Relaxed structures: P21/m HfSe3(001) on C2/c YNbO4(010)

4 cells of HfSe3(001) on 3 of YNbO4(010), with [010] along [102]; the film is strained by +2.9% and −2.7% in the plane and +0.2% along its normal. The learned potential PET-MAD placed the film on the substrate, for up to three pairs of terminations. DFT then relaxed up to 6 Å on each side of the interface, with the rest of the substrate held and the rest of the film rigid, and the same atoms of each slab alone.

The strained slab of P21/m HfSe3(001) alone (24 Hf and 72 Se atoms), relaxed in r2SCAN+rVV10:
96
Lattice="5.4743 5.2699 0 -9.7445 5.2699 0 0 0 38.4" pbc="T T F"
Se -2.663 1.469 6.684
Se 1.741 2.443 6.686
Se -4.501 3.76 6.685
Se 0.075 4.104 6.684
Se 4.478 5.078 6.686
Se -6.166 5.421 6.683
Se -1.764 6.395 6.685
Se -3.428 8.056 6.683
Hf -0.461 1.956 8.287
Hf 2.276 4.592 8.287
Hf -3.965 5.909 8.287
Hf -1.228 8.544 8.287
Se -2.214 3.932 9.298
Se -8.454 5.25 9.297
Se 0.524 6.567 9.298
Se -5.717 7.885 9.298
Se 0.907 3.273 10.24
Se -5.334 4.591 10.24
Se 3.644 5.908 10.24
Se -2.597 7.226 10.24
Hf -3.583 2.613 11.252
Hf -0.846 5.248 11.252
Hf -7.087 6.565 11.252
Hf -4.349 9.2 11.252
Se 0.442 0.796 12.85
Se 3.179 3.431 12.85
Se -3.062 4.748 12.85
Se -0.325 7.384 12.85
Se -1.367 3.129 12.86
Se -7.608 4.446 12.86
Se 1.37 5.764 12.86
Se -4.871 7.081 12.86
Se -3.483 2.358 16.117
Se 0.948 3.374 16.117
Se -5.293 4.691 16.117
Se -0.746 4.993 16.117
Se 3.685 6.009 16.117
Se -6.987 6.31 16.117
Se -2.556 7.326 16.117
Se -4.25 8.945 16.117
Hf -1.27 2.866 17.721
Hf -7.511 4.184 17.721
Hf 1.467 5.501 17.721
Hf -4.774 6.819 17.721
Se 0.485 0.887 18.729
Se 3.222 3.522 18.729
Se -3.019 4.84 18.729
Se -0.282 7.475 18.729
Se -2.634 1.543 19.673
Se 0.103 4.178 19.673
Se -6.138 5.495 19.673
Se -3.401 8.13 19.673
Hf 1.856 2.2 20.682
Hf -4.385 3.518 20.682
Hf 4.593 4.835 20.682
Hf -1.648 6.153 20.682
Se -0.361 1.701 22.28
Se -2.17 4.034 22.29
Se 2.377 4.336 22.28
Se -8.41 5.351 22.29
Se -3.864 5.653 22.28
Se 0.568 6.669 22.29
Se -5.673 7.986 22.29
Se -1.127 8.288 22.28
Se -2.591 1.643 25.547
Se 1.956 1.945 25.547
Se -4.285 3.263 25.547
Se 0.146 4.278 25.547
Se 4.693 4.58 25.547
Se -6.095 5.596 25.547
Se -1.548 5.898 25.547
Se -3.358 8.231 25.547
Hf -2.072 3.771 27.151
Hf -8.313 5.089 27.151
Hf 0.665 6.406 27.151
Hf -5.576 7.724 27.151
Se -0.32 1.794 28.167
Se 2.417 4.429 28.167
Se -3.824 5.747 28.167
Se -1.087 8.382 28.167
Se -3.442 2.454 29.102
Se -0.705 5.089 29.102
Se -6.946 6.406 29.102
Se -4.208 9.041 29.102
Hf 1.046 3.115 30.127
Hf -5.195 4.433 30.127
Hf 3.783 5.75 30.127
Hf -2.457 7.068 30.127
Se 0.507 0.961 31.715
Se -1.147 2.642 31.712
Se 3.244 3.596 31.715
Se -2.996 4.913 31.715
Se 1.591 5.277 31.712
Se -4.65 6.594 31.712
Se -0.259 7.548 31.715
Se -1.913 9.229 31.712
